Relaxed point defects in MgZn3O4 (R3m)

Each is one defect in a periodic cell, named by the atoms that it adds and removes. Nearby atoms may have rearranged, and its site needn't be the most stable one. Unless it was free, the lattice is the bulk crystal's, which may come from another functional.

One O vacancy (Mg9O35Zn27, charge +2), relaxed in r2SCAN:
71
Lattice="-9.6699 0 0 -4.8349 8.3744 0 -1.6116 -0.9305 -10.4946" pbc="T T T"
Mg -11.261 -0.921 -10.451
Mg -8.082 -0.921 -10.454
Mg -9.672 1.834 -10.454
O -3.215 1.877 -8.56
O -11.293 4.646 -8.561
O -4.817 4.652 -8.56
O -9.664 1.865 -8.514
O -6.44 1.865 -8.548
O -8.058 4.658 -8.538
O -12.886 7.447 -8.514
O -9.665 7.441 -8.539
O -6.446 7.444 -8.503
Zn -6.438 0.017 -7.864
Zn -3.226 0.042 -7.916
Zn -11.279 2.798 -7.863
Zn -8.04 2.792 -7.864
Zn -4.826 2.798 -7.885
Zn -12.887 5.584 -7.863
Zn -9.699 5.567 -7.923
Zn -6.412 5.56 -7.915
Zn -9.655 0.009 -7.85
O -9.667 0.001 -5.881
O -6.44 0.004 -5.89
O -3.226 0.014 -5.899
O -11.282 2.791 -5.893
O -8.051 2.794 -5.89
O -4.826 2.796 -5.91
O -12.894 5.583 -5.893
O -9.69 5.57 -5.906
O -6.437 5.574 -5.899
Zn -8.065 6.51 -5.69
Zn -11.268 0.94 -5.265
Zn -8.051 0.935 -5.254
Zn -4.845 0.953 -5.269
Zn -12.889 3.725 -5.256
Zn -9.667 3.701 -5.269
Zn -6.433 3.703 -5.269
Zn -14.49 6.521 -5.264
Zn -11.298 6.527 -5.269
O -8.057 0.931 -3.266
O -4.82 0.932 -3.285
O -1.628 0.928 -3.281
O -9.681 3.732 -3.284
O -6.437 3.734 -3.285
O -3.226 3.72 -3.285
O -11.278 6.497 -3.284
O -4.844 6.499 -3.28
Zn -9.669 1.86 -2.601
Zn -6.444 1.863 -2.6
Zn -3.222 1.888 -2.599
Zn -11.306 4.638 -2.597
Zn -4.811 4.641 -2.6
Zn -12.893 7.445 -2.601
Zn -8.058 4.29 -2.486
Zn -9.985 7.625 -2.486
Zn -6.129 7.627 -2.471
O -9.669 1.855 -0.638
O -6.452 1.857 -0.639
O -3.227 1.856 -0.644
O -8.061 4.649 -0.629
O -11.285 4.65 -0.648
O -4.84 4.651 -0.645
O -12.896 7.446 -0.638
O -9.674 7.442 -0.63
O -6.447 7.443 -0.618
Mg -3.229 0.014 -0.006
Mg -4.833 2.792 -0.014
Mg -1.619 2.794 -0.025
Mg -9.692 5.569 -0.018
Mg -6.435 5.569 -0.005
Mg -3.225 5.573 -0.026

One Mg vacancy (Mg8O36Zn27, charge -2), relaxed in r2SCAN:
71
Lattice="-9.6699 0 0 -4.8349 8.3744 0 -1.6116 -0.9305 -10.4946" pbc="T T T"
O -11.281 4.654 -8.567
O -9.651 1.875 -8.539
O -6.443 1.865 -8.534
O -3.24 1.872 -8.535
O -8.055 4.638 -8.548
O -4.835 4.635 -8.536
O -12.873 7.455 -8.539
O -9.682 7.456 -8.547
O -6.445 7.446 -8.337
Zn -9.686 -0.008 -7.921
Zn -6.437 0.005 -7.865
Zn -3.201 -0.009 -7.909
Zn -11.278 2.789 -7.911
Zn -8.052 2.801 -7.865
Zn -4.831 2.796 -7.854
Zn -12.896 5.59 -7.911
Zn -9.659 5.591 -7.916
Zn -6.445 5.61 -7.91
O -9.648 0.013 -5.907
O -6.437 0.005 -5.896
O -3.248 0.015 -5.893
O -11.283 2.794 -5.932
O -8.05 2.798 -5.896
O -4.84 2.79 -5.878
O -12.892 5.581 -5.932
O -9.669 5.584 -5.944
O -6.448 5.556 -5.894
Zn -11.276 0.92 -5.272
Zn -9.672 3.732 -5.254
Zn -14.513 6.525 -5.273
Zn -11.275 6.509 -5.253
Zn -8.05 6.52 -5.26
Zn -8.054 0.934 -5.243
Zn -4.833 0.93 -5.202
Zn -12.883 3.73 -5.248
Zn -6.448 3.728 -5.201
O -8.059 0.929 -3.294
O -1.621 0.93 -3.315
O -9.679 3.727 -3.31
O -3.227 3.719 -3.28
O -11.28 6.501 -3.31
O -8.083 6.499 -3.307
O -4.841 6.504 -3.315
O -4.842 0.931 -3.238
O -6.45 3.715 -3.238
Zn -9.68 1.829 -2.561
Zn -6.471 1.848 -2.581
Zn -3.203 1.854 -2.597
Zn -11.274 4.657 -2.588
Zn -8.082 4.655 -2.585
Zn -4.832 4.674 -2.597
Zn -12.926 7.45 -2.563
Zn -9.68 7.423 -2.585
Zn -6.431 7.453 -2.575
O -9.678 2.056 -0.704
O -12.73 7.339 -0.707
O -6.623 7.34 -0.719
O -6.437 1.866 -0.617
O -3.244 1.868 -0.631
O -11.303 4.639 -0.625
O -8.051 4.641 -0.622
O -4.839 4.631 -0.631
O -9.676 7.458 -0.621
Mg -3.196 -0.003 -0.029
Mg -8.08 2.761 -0.021
Mg -4.839 2.789 -0.009
Mg -1.605 2.76 -0.019
Mg -9.678 5.579 -0.047
Mg -6.436 5.605 -0.029
Mg -3.245 5.603 -0.02
Mg -11.319 8.369 -0.022

One Mg vacancy (Mg8O36Zn27, charge -1, atomic moments summing to 0.9 μB), relaxed in r2SCAN:
71
Lattice="-9.6699 0 0 -4.8349 8.3744 0 -1.6116 -0.9305 -10.4946" pbc="T T T"
O -11.28 4.655 -8.562
O -9.654 1.874 -8.54
O -6.444 1.865 -8.539
O -3.235 1.868 -8.535
O -8.052 4.647 -8.544
O -4.835 4.642 -8.536
O -12.875 7.454 -8.54
O -9.674 7.455 -8.543
O -6.437 7.453 -8.359
Zn -9.666 0.004 -7.908
Zn -6.437 0.008 -7.864
Zn -3.208 0 -7.9
Zn -11.277 2.793 -7.899
Zn -8.05 2.801 -7.864
Zn -4.833 2.796 -7.859
Zn -12.891 5.59 -7.898
Zn -9.663 5.59 -7.906
Zn -6.441 5.603 -7.904
O -9.655 0.009 -5.911
O -6.44 0.004 -5.896
O -3.233 0.007 -5.902
O -11.282 2.793 -5.923
O -8.054 2.796 -5.897
O -4.836 2.791 -5.887
O -12.893 5.584 -5.921
O -9.668 5.585 -5.931
O -6.447 5.572 -5.904
Zn -11.275 0.927 -5.261
Zn -9.673 3.728 -5.252
Zn -14.506 6.523 -5.261
Zn -11.278 6.512 -5.253
Zn -8.054 6.517 -5.254
Zn -8.054 0.935 -5.244
Zn -4.831 0.931 -5.224
Zn -12.884 3.729 -5.248
Zn -6.447 3.727 -5.227
O -8.065 0.925 -3.288
O -4.84 0.929 -3.257
O -1.622 0.926 -3.301
O -9.677 3.724 -3.298
O -6.45 3.716 -3.259
O -3.227 3.719 -3.278
O -11.283 6.505 -3.298
O -8.072 6.505 -3.294
O -4.844 6.506 -3.301
Zn -9.683 1.836 -2.578
Zn -6.465 1.849 -2.591
Zn -3.214 1.858 -2.598
Zn -8.073 4.648 -2.591
Zn -11.28 4.654 -2.593
Zn -4.834 4.662 -2.598
Zn -12.92 7.446 -2.578
Zn -9.68 7.432 -2.591
Zn -6.433 7.451 -2.586
O -9.682 2.054 -0.71
O -12.734 7.334 -0.71
O -6.627 7.337 -0.72
O -6.443 1.863 -0.625
O -3.243 1.865 -0.632
O -11.3 4.641 -0.63
O -8.055 4.643 -0.628
O -4.841 4.631 -0.632
O -9.676 7.451 -0.628
Mg -6.475 0.001 -0.016
Mg -3.214 0.008 -0.017
Mg -8.07 2.766 -0.015
Mg -4.843 2.785 -0.013
Mg -1.62 2.77 -0.013
Mg -9.68 5.577 -0.039
Mg -6.435 5.584 -0.018
Mg -3.246 5.583 -0.014

One Zn vacancy (Mg9O36Zn26, charge -1, atomic moments summing to 0.9 μB), relaxed in r2SCAN:
71
Lattice="-9.6699 0 0 -4.8349 8.3744 0 -1.6116 -0.9305 -10.4946" pbc="T T T"
O -3.225 1.869 -8.562
O -11.279 4.656 -8.574
O -4.831 4.651 -8.561
O -9.661 1.863 -8.547
O -6.445 1.864 -8.533
O -8.057 4.624 -8.533
O -12.889 7.452 -8.548
O -9.696 7.462 -8.534
O -6.417 7.464 -8.539
Zn -9.658 0.01 -7.86
Zn -6.45 0.007 -7.856
Zn -3.218 -0.007 -7.914
Zn -11.277 2.799 -7.898
Zn -8.056 2.79 -7.855
Zn -4.827 2.799 -7.87
Zn -12.886 5.587 -7.899
Zn -9.657 5.593 -7.91
Zn -6.452 5.596 -7.915
O -9.662 0.003 -5.901
O -6.452 0.005 -5.883
O -3.229 -0.003 -5.936
O -11.282 2.797 -5.936
O -8.057 2.786 -5.882
O -4.83 2.796 -5.9
O -12.886 5.579 -5.936
O -9.682 5.576 -5.931
O -6.452 5.581 -5.935
Zn -8.067 0.927 -5.204
Zn -4.822 0.932 -5.245
Zn -1.622 0.914 -5.232
Zn -12.88 3.728 -5.238
Zn -9.682 3.719 -5.243
Zn -6.441 3.734 -5.246
Zn -11.288 6.507 -5.245
Zn -8.053 6.517 -5.249
Zn -4.851 6.513 -5.238
O -4.839 0.934 -3.272
O -1.609 1.096 -3.34
O -9.662 3.717 -3.268
O -6.447 3.718 -3.273
O -3.229 3.722 -3.27
O -8.22 6.419 -3.345
O -4.688 6.428 -3.345
O -11.283 6.526 -3.267
O -8.042 0.939 -3.239
Zn -9.691 1.826 -2.595
Zn -3.2 1.838 -2.605
Zn -6.433 1.87 -2.595
Zn -11.285 4.65 -2.626
Zn -8.04 4.669 -2.599
Zn -4.845 4.68 -2.604
Zn -12.936 7.447 -2.597
Zn -9.643 7.455 -2.599
O -9.663 1.872 -0.623
O -6.445 1.864 -0.623
O -3.238 1.87 -0.628
O -8.062 4.641 -0.631
O -4.837 4.639 -0.628
O -11.285 4.653 -0.646
O -12.883 7.447 -0.627
O -9.684 7.45 -0.632
O -6.451 7.444 -0.405
Mg -6.45 0.004 -0.018
Mg -8.057 2.79 -0.017
Mg -4.837 2.792 -0.009
Mg -1.618 2.786 -0.035
Mg -9.669 5.585 -0.043
Mg -6.448 5.603 -0.038
Mg -3.233 5.583 -0.035
Mg -8.043 8.366 -0.037
Mg -4.857 8.363 -0.041

One interstitial O atom (Mg9O37Zn27, charge -2), loosely relaxed in r2SCAN:
73
Lattice="-9.6699 0 0 -4.8349 8.3744 0 -1.6116 -0.9305 -10.4946" pbc="T T T"
Mg -11.185 4.706 -10.479
Mg -8.173 4.708 -10.463
Mg -9.679 7.317 -10.462
O -9.686 5.573 -9.809
O -3.228 1.853 -8.561
O -4.845 4.652 -8.561
O -9.677 1.839 -8.533
O -6.454 1.86 -8.548
O -12.916 7.447 -8.535
O -6.424 7.456 -8.53
O -4.84 -0.69 -8.413
O -11.506 4.523 -8.43
O -7.86 4.534 -8.408
Zn -9.685 5.576 -7.97
Zn -3.191 0.025 -7.854
Zn -11.3 2.747 -7.851
Zn -4.831 2.794 -7.919
Zn -12.941 5.589 -7.851
Zn -6.41 5.598 -7.852
Zn -9.665 0.003 -7.85
Zn -6.487 0.027 -7.848
Zn -8.057 2.747 -7.846
O -9.675 5.581 -5.98
O -9.665 0.002 -5.88
O -6.477 0.012 -5.861
O -3.195 0.014 -5.871
O -11.291 2.775 -5.872
O -8.065 2.76 -5.858
O -4.824 2.799 -5.938
O -12.913 5.583 -5.872
O -6.42 5.6 -5.869
Zn -4.832 0.94 -5.294
Zn -9.678 3.737 -5.297
Zn -6.438 3.721 -5.291
Zn -11.274 6.502 -5.299
Zn -8.07 6.507 -5.314
Zn -11.269 0.939 -5.215
Zn -8.068 0.925 -5.177
Zn -3.224 3.722 -5.231
Zn -14.492 6.522 -5.214
O -4.837 0.965 -3.333
O -1.608 0.96 -3.27
O -9.699 3.713 -3.334
O -6.418 3.701 -3.33
O -3.228 3.718 -3.255
O -11.303 6.491 -3.335
O -8.059 6.511 -3.348
O -4.808 6.5 -3.269
O -8.063 0.927 -3.215
Zn -8.053 4.637 -2.695
Zn -6.443 7.448 -2.652
Zn -9.68 7.457 -2.698
Zn -3.235 1.846 -2.581
Zn -9.675 1.888 -2.575
Zn -6.429 1.87 -2.589
Zn -4.854 4.649 -2.58
Zn -11.268 4.661 -2.592
Zn -12.874 7.426 -2.577
O -8.061 4.469 -0.813
O -9.826 7.532 -0.815
O -6.297 7.532 -0.774
O -3.233 1.833 -0.624
O -9.675 1.865 -0.614
O -6.447 1.859 -0.623
O -11.269 4.659 -0.634
O -4.864 4.658 -0.622
O -12.891 7.436 -0.615
Mg -9.643 0.014 -0.008
Mg -6.468 0.009 -0.013
Mg -8.06 2.764 -0.012
Mg -4.84 2.787 -0.007
Mg -1.622 2.786 -0.017
Mg -3.231 5.575 -0.017

One interstitial O atom (Mg9O37Zn27, charge -1, atomic moments summing to 0.9 μB), relaxed in r2SCAN:
73
Lattice="-9.6699 0 0 -4.8349 8.3744 0 -1.6116 -0.9305 -10.4946" pbc="T T T"
Mg -11.224 4.691 -10.478
Mg -8.126 4.69 -10.473
Mg -9.676 7.363 -10.484
O -9.675 5.582 -9.807
O -3.228 1.852 -8.561
O -4.842 4.652 -8.563
O -9.678 1.848 -8.544
O -6.45 1.854 -8.546
O -12.909 7.443 -8.546
O -6.438 7.448 -8.55
O -11.423 4.569 -8.416
O -7.932 4.565 -8.404
O -9.68 7.588 -8.411
Zn -9.671 0 -7.86
Zn -3.194 0.022 -7.857
Zn -4.83 2.796 -7.908
Zn -12.938 5.591 -7.851
Zn -9.678 5.572 -7.945
Zn -6.411 5.597 -7.856
Zn -6.49 0.023 -7.844
Zn -11.298 2.748 -7.85
Zn -8.056 2.739 -7.841
O -9.674 5.578 -5.986
O -9.665 0.002 -5.893
O -6.468 0.008 -5.87
O -3.209 0.013 -5.887
O -11.29 2.784 -5.881
O -8.061 2.766 -5.865
O -4.825 2.798 -5.933
O -12.904 5.578 -5.882
O -6.427 5.59 -5.885
Zn -4.833 0.943 -5.267
Zn -9.675 3.732 -5.276
Zn -6.436 3.72 -5.264
Zn -11.275 6.502 -5.28
Zn -8.065 6.51 -5.308
Zn -11.273 0.938 -5.234
Zn -8.067 0.924 -5.183
Zn -3.225 3.721 -5.214
Zn -14.494 6.518 -5.232
O -4.838 0.956 -3.309
O -1.613 0.954 -3.283
O -9.69 3.721 -3.316
O -6.429 3.708 -3.304
O -11.295 6.494 -3.321
O -8.062 6.512 -3.344
O -4.817 6.499 -3.282
O -8.063 0.926 -3.224
O -3.227 3.72 -3.243
Zn -8.055 4.647 -2.672
Zn -6.443 7.447 -2.663
Zn -9.678 7.453 -2.68
Zn -3.232 1.848 -2.587
Zn -9.679 1.881 -2.598
Zn -6.435 1.869 -2.593
Zn -11.269 4.66 -2.593
Zn -4.852 4.653 -2.585
Zn -12.882 7.425 -2.598
O -8.062 4.528 -0.769
O -9.788 7.508 -0.778
O -6.336 7.509 -0.762
O -3.231 1.838 -0.62
O -9.676 1.867 -0.631
O -6.45 1.862 -0.626
O -11.268 4.661 -0.627
O -4.858 4.658 -0.618
O -12.894 7.437 -0.632
Mg -9.651 0.012 -0.032
Mg -6.469 0.007 -0.027
Mg -8.064 2.773 -0.024
Mg -4.841 2.787 -0.015
Mg -1.619 2.789 -0.026
Mg -3.229 5.579 -0.026

One interstitial Mg atom (Mg10O36Zn27, charge +2), loosely relaxed in r2SCAN:
73
Lattice="-9.6699 0 0 -4.8349 8.3744 0 -1.6116 -0.9305 -10.4946" pbc="T T T"
Mg -8.051 6.521 -9.02
O -9.659 1.858 -8.561
O -6.449 1.86 -8.583
O -3.225 1.907 -8.609
O -11.333 4.62 -8.607
O -4.798 4.63 -8.61
O -8.059 4.7 -8.558
O -9.63 7.424 -8.558
O -12.892 7.456 -8.563
O -6.477 7.424 -8.545
Zn -9.647 0.015 -7.856
Zn -6.453 0.017 -7.887
Zn -11.262 2.775 -7.9
Zn -8.045 2.779 -7.885
Zn -4.855 2.784 -7.905
Zn -12.894 5.61 -7.905
Zn -3.233 0.284 -7.663
Zn -9.9 5.426 -7.698
Zn -6.192 5.464 -7.665
O -9.676 -0.003 -5.9
O -6.438 0.004 -5.932
O -11.286 2.769 -5.939
O -8.052 2.798 -5.931
O -4.845 2.785 -5.941
O -12.913 5.592 -5.943
O -3.227 0.006 -5.803
O -9.67 5.581 -5.835
O -6.441 5.577 -5.804
Zn -8.048 0.938 -5.256
Zn -12.893 3.725 -5.302
Zn -11.321 6.533 -5.25
Zn -11.248 0.943 -5.181
Zn -4.878 0.955 -5.189
Zn -9.674 3.676 -5.246
Zn -6.448 3.676 -5.192
Zn -14.476 6.538 -5.182
Zn -8.058 6.513 -5.175
O -8.059 0.931 -3.292
O -9.68 3.715 -3.302
O -3.219 3.727 -3.342
O -11.292 6.508 -3.306
O -4.845 0.933 -3.244
O -1.609 0.916 -3.219
O -6.449 3.712 -3.245
O -8.047 6.519 -3.208
O -4.846 6.524 -3.221
Zn -3.229 1.895 -2.657
Zn -4.811 4.634 -2.657
Zn -11.287 4.651 -2.655
Zn -9.655 1.878 -2.638
Zn -6.461 1.854 -2.587
Zn -8.081 4.63 -2.64
Zn -12.871 7.45 -2.64
Zn -9.702 7.435 -2.641
Zn -6.445 7.446 -2.588
O -9.663 1.893 -0.664
O -3.23 1.893 -0.678
O -11.289 4.649 -0.692
O -8.086 4.632 -0.662
O -4.813 4.633 -0.678
O -12.862 7.434 -0.667
O -9.7 7.429 -0.663
O -6.454 1.857 -0.622
O -6.438 7.449 -0.463
Mg -9.532 0.079 -0.13
Mg -3.352 0.074 -0.142
Mg -11.285 2.807 -0.085
Mg -4.836 2.791 -0.054
Mg -6.447 5.435 -0.14
Mg -12.882 5.573 -0.086
Mg -9.693 5.568 -0.083
Mg -8.062 2.793 -0.033
Mg -11.281 8.369 -0.035

One interstitial Zn atom (Mg9O36Zn28, charge +2), loosely relaxed in r2SCAN:
73
Lattice="-9.6699 0 0 -4.8349 8.3744 0 -1.6116 -0.9305 -10.4946" pbc="T T T"
Zn -8.057 6.517 -8.981
O -9.663 1.861 -8.564
O -6.452 1.859 -8.573
O -3.224 1.909 -8.612
O -11.325 4.627 -8.61
O -4.796 4.628 -8.612
O -8.064 4.652 -8.561
O -6.445 7.441 -8.555
O -12.892 7.452 -8.565
O -9.669 7.452 -8.564
Zn -9.622 0.032 -7.856
Zn -6.487 0.03 -7.855
Zn -8.052 2.744 -7.855
Zn -11.265 2.783 -7.905
Zn -4.85 2.785 -7.905
Zn -12.892 5.605 -7.908
Zn -3.228 0.276 -7.684
Zn -9.894 5.443 -7.703
Zn -6.202 5.464 -7.687
O -9.676 -0.004 -5.905
O -6.441 0.002 -5.912
O -11.285 2.773 -5.944
O -8.055 2.795 -5.912
O -4.844 2.785 -5.941
O -12.911 5.589 -5.947
O -3.224 0.006 -5.819
O -9.667 5.584 -5.838
O -6.441 5.578 -5.82
Zn -12.893 3.724 -5.299
Zn -11.249 0.948 -5.188
Zn -8.053 0.934 -5.242
Zn -4.871 0.954 -5.19
Zn -9.68 3.683 -5.241
Zn -6.444 3.681 -5.193
Zn -14.474 6.533 -5.188
Zn -11.32 6.526 -5.244
Zn -8.056 6.514 -5.179
O -8.06 0.93 -3.284
O -9.679 3.715 -3.298
O -3.219 3.726 -3.34
O -11.292 6.508 -3.301
O -4.842 0.933 -3.246
O -1.607 0.924 -3.227
O -6.447 3.713 -3.247
O -8.049 6.518 -3.214
O -4.838 6.521 -3.228
Zn -3.228 1.895 -2.653
Zn -11.288 4.65 -2.653
Zn -4.81 4.634 -2.651
Zn -9.654 1.878 -2.627
Zn -6.458 1.855 -2.588
Zn -8.078 4.63 -2.637
Zn -12.87 7.45 -2.629
Zn -9.7 7.437 -2.638
Zn -6.44 7.448 -2.629
O -9.665 1.889 -0.657
O -3.231 1.891 -0.677
O -11.288 4.649 -0.691
O -8.083 4.634 -0.662
O -4.816 4.633 -0.675
O -12.867 7.433 -0.66
O -9.697 7.431 -0.663
O -6.452 1.857 -0.622
O -6.444 7.445 -0.497
Mg -9.552 0.067 -0.127
Mg -3.339 0.068 -0.138
Mg -11.286 2.806 -0.087
Mg -6.448 5.449 -0.134
Mg -12.883 5.571 -0.087
Mg -9.691 5.57 -0.086
Mg -8.061 2.792 -0.037
Mg -4.837 2.79 -0.049
Mg -11.282 8.369 -0.038

O in place of one Mg atom (Mg8O37Zn27, charge -2), loosely relaxed in r2SCAN:
72
Lattice="-9.6699 0 0 -4.8349 8.3744 0 -1.6116 -0.9305 -10.4946" pbc="T T T"
Mg -9.714 1.786 -10.459
Mg -3.196 1.783 -10.456
Mg -4.858 4.636 -10.493
O -11.29 0.526 -10.348
O -9.67 7.447 -8.57
O -9.629 1.906 -8.48
O -6.434 1.854 -8.534
O -3.276 1.902 -8.472
O -8.044 4.645 -8.543
O -4.844 4.631 -8.514
O -11.283 4.655 -8.55
O -12.881 7.447 -8.54
O -6.444 7.436 -8.21
Zn -9.684 0.011 -7.934
Zn -6.428 -0.014 -7.895
Zn -3.209 0.004 -7.922
Zn -11.286 2.787 -7.899
Zn -8.023 2.812 -7.868
Zn -12.901 5.585 -7.9
Zn -9.654 5.592 -7.924
Zn -6.444 5.596 -7.874
Zn -4.86 2.806 -7.797
O -9.667 5.579 -5.961
O -9.644 0.003 -5.901
O -6.421 -0.033 -5.925
O -3.285 -0.016 -5.894
O -11.291 2.774 -5.916
O -8.039 2.78 -5.897
O -6.451 5.529 -5.861
O -12.891 5.556 -5.923
O -4.845 2.775 -5.825
Zn -8.025 0.902 -5.306
Zn -1.64 0.876 -5.336
Zn -9.669 3.733 -5.315
Zn -11.272 6.481 -5.254
Zn -8.055 6.498 -5.254
Zn -4.842 6.511 -5.29
Zn -4.845 0.906 -5.18
Zn -12.879 3.714 -5.213
Zn -6.457 3.71 -5.171
O -1.653 0.863 -3.362
O -9.676 3.728 -3.365
O -8.003 0.867 -3.342
O -11.262 6.447 -3.309
O -8.091 6.449 -3.301
O -4.833 6.471 -3.328
O -4.845 0.901 -3.217
O -6.461 3.686 -3.21
O -3.215 3.693 -3.247
Zn -9.668 1.774 -2.92
Zn -3.197 1.822 -2.593
Zn -4.832 4.647 -2.591
Zn -12.906 7.394 -2.58
Zn -9.674 7.387 -2.577
Zn -6.434 7.393 -2.589
Zn -6.466 1.823 -2.546
Zn -11.26 4.616 -2.535
Zn -8.092 4.621 -2.535
O -9.676 2.368 -1.109
O -12.712 7.281 -0.727
O -6.63 7.286 -0.74
O -6.454 1.841 -0.589
O -3.219 1.843 -0.629
O -11.297 4.606 -0.573
O -8.057 4.61 -0.572
O -4.834 4.596 -0.627
O -9.675 7.444 -0.616
Mg -4.831 2.754 -0.009
Mg -9.679 5.572 -0.025
Mg -6.429 5.569 -0.021
Mg -11.334 8.337 -0.02
Mg -8.011 8.343 -0.043

O in place of one Mg atom (Mg8O37Zn27, charge -4), loosely relaxed in r2SCAN:
72
Lattice="-9.6699 0 0 -4.8349 8.3744 0 -1.6116 -0.9305 -10.4946" pbc="T T T"
Mg -12.697 1.699 -10.49
Mg -9.883 1.71 -10.481
Mg -4.852 4.636 -10.473
O -11.283 0.548 -9.583
O -11.292 4.681 -8.554
O -8.023 4.661 -8.572
O -9.627 7.482 -8.623
O -6.416 1.837 -8.542
O -9.543 2.022 -8.469
O -3.392 2.007 -8.483
O -4.849 4.646 -8.498
O -12.918 7.465 -8.54
Zn -3.022 0.027 -8.156
Zn -9.87 0.04 -8.15
Zn -11.312 2.719 -8.008
Zn -9.642 5.627 -7.998
Zn -6.416 -0.036 -7.915
Zn -7.959 2.826 -7.87
Zn -12.905 5.607 -7.885
Zn -4.904 2.823 -7.738
Zn -6.451 5.44 -7.73
O -6.439 7.264 -7.525
O -11.32 2.771 -6
O -9.663 5.624 -6.048
O -6.415 -0.055 -5.939
O -3.336 0.027 -5.901
O -9.6 0.056 -5.9
O -7.99 2.774 -5.908
O -12.908 5.569 -5.912
O -4.86 2.784 -5.772
O -6.456 5.409 -5.696
Zn -9.674 3.736 -5.524
Zn -1.645 0.849 -5.442
Zn -4.901 6.567 -5.36
Zn -8.008 0.901 -5.319
Zn -8.029 6.538 -5.331
Zn -4.857 0.903 -5.183
Zn -12.862 3.713 -5.232
Zn -11.262 6.455 -5.246
Zn -6.472 3.632 -5.025
O -9.675 3.811 -3.623
O -8.005 0.856 -3.351
O -1.657 0.851 -3.43
O -3.201 3.682 -3.258
O -11.267 6.42 -3.298
O -8.098 6.42 -3.331
O -4.825 6.464 -3.349
O -4.854 0.893 -3.201
O -6.464 3.655 -3.091
Zn -9.688 1.833 -2.957
Zn -3.171 1.807 -2.605
Zn -4.81 4.647 -2.596
Zn -12.907 7.382 -2.585
Zn -9.665 7.357 -2.605
Zn -6.452 7.379 -2.648
Zn -6.494 1.78 -2.499
Zn -11.163 4.504 -2.521
Zn -8.196 4.53 -2.518
O -9.677 2.676 -1.329
O -6.599 7.312 -0.774
O -12.735 7.302 -0.712
O -6.477 1.838 -0.551
O -3.19 1.848 -0.644
O -11.317 4.641 -0.569
O -4.822 4.604 -0.623
O -8.042 4.653 -0.559
O -9.676 7.443 -0.629
Mg -8.006 8.349 -0.083
Mg -4.819 2.753 -0.011
Mg -9.683 5.556 -0.025
Mg -6.424 5.578 -0.045
Mg -11.33 8.335 -0.008

O in place of one Mg atom (Mg8O37Zn27, charge -1, atomic moments summing to 0.9 μB), loosely relaxed in r2SCAN:
72
Lattice="-9.6699 0 0 -4.8349 8.3744 0 -1.6116 -0.9305 -10.4946" pbc="T T T"
Mg -9.642 1.818 -10.456
Mg -3.271 1.817 -10.457
O -11.289 0.467 -10.339
O -11.281 4.652 -8.552
O -9.669 7.451 -8.563
O -9.651 1.883 -8.494
O -6.444 1.852 -8.541
O -3.239 1.883 -8.496
O -8.047 4.635 -8.542
O -4.832 4.626 -8.526
O -12.877 7.446 -8.537
O -6.433 7.421 -8.258
Zn -9.669 -0.008 -7.899
Zn -6.428 -0.011 -7.881
Zn -3.205 -0.015 -7.912
Zn -11.279 2.805 -7.862
Zn -8.036 2.802 -7.857
Zn -12.895 5.584 -7.889
Zn -9.653 5.591 -7.919
Zn -6.437 5.573 -7.871
Zn -4.851 2.791 -7.833
O -9.668 5.579 -5.951
O -9.648 -0.005 -5.888
O -6.426 -0.027 -5.912
O -3.265 -0.021 -5.905
O -11.285 2.777 -5.891
O -8.048 2.777 -5.887
O -4.841 2.767 -5.862
O -6.445 5.529 -5.869
O -12.893 5.56 -5.916
Zn -8.027 0.9 -5.29
Zn -1.637 0.881 -5.326
Zn -9.667 3.741 -5.291
Zn -11.276 6.485 -5.257
Zn -8.05 6.493 -5.258
Zn -4.84 6.5 -5.264
Zn -4.837 0.904 -5.202
Zn -6.446 3.701 -5.186
Zn -3.222 3.714 -5.226
O -8.03 0.882 -3.314
O -1.654 0.878 -3.343
O -9.677 3.719 -3.322
O -3.226 3.692 -3.256
O -11.274 6.468 -3.306
O -8.081 6.464 -3.302
O -4.838 6.481 -3.305
O -4.846 0.897 -3.239
O -6.456 3.687 -3.223
Zn -9.682 1.795 -2.952
Zn -6.455 1.824 -2.58
Zn -3.223 1.827 -2.602
Zn -11.285 4.634 -2.575
Zn -8.071 4.635 -2.564
Zn -4.836 4.647 -2.592
Zn -12.91 7.4 -2.581
Zn -9.674 7.393 -2.59
Zn -6.439 7.401 -2.583
O -9.68 2.269 -1.022
O -12.726 7.318 -0.713
O -6.608 7.328 -0.72
O -6.45 1.836 -0.616
O -3.235 1.844 -0.635
O -11.29 4.606 -0.605
O -8.057 4.608 -0.595
O -4.835 4.606 -0.626
O -9.674 7.433 -0.627
Mg -4.842 2.761 -0.014
Mg -9.675 5.571 -0.026
Mg -6.427 5.582 -0.018
Mg -3.248 5.575 -0.003
Mg -11.305 8.345 -0.011
Mg -8.035 8.349 -0.033
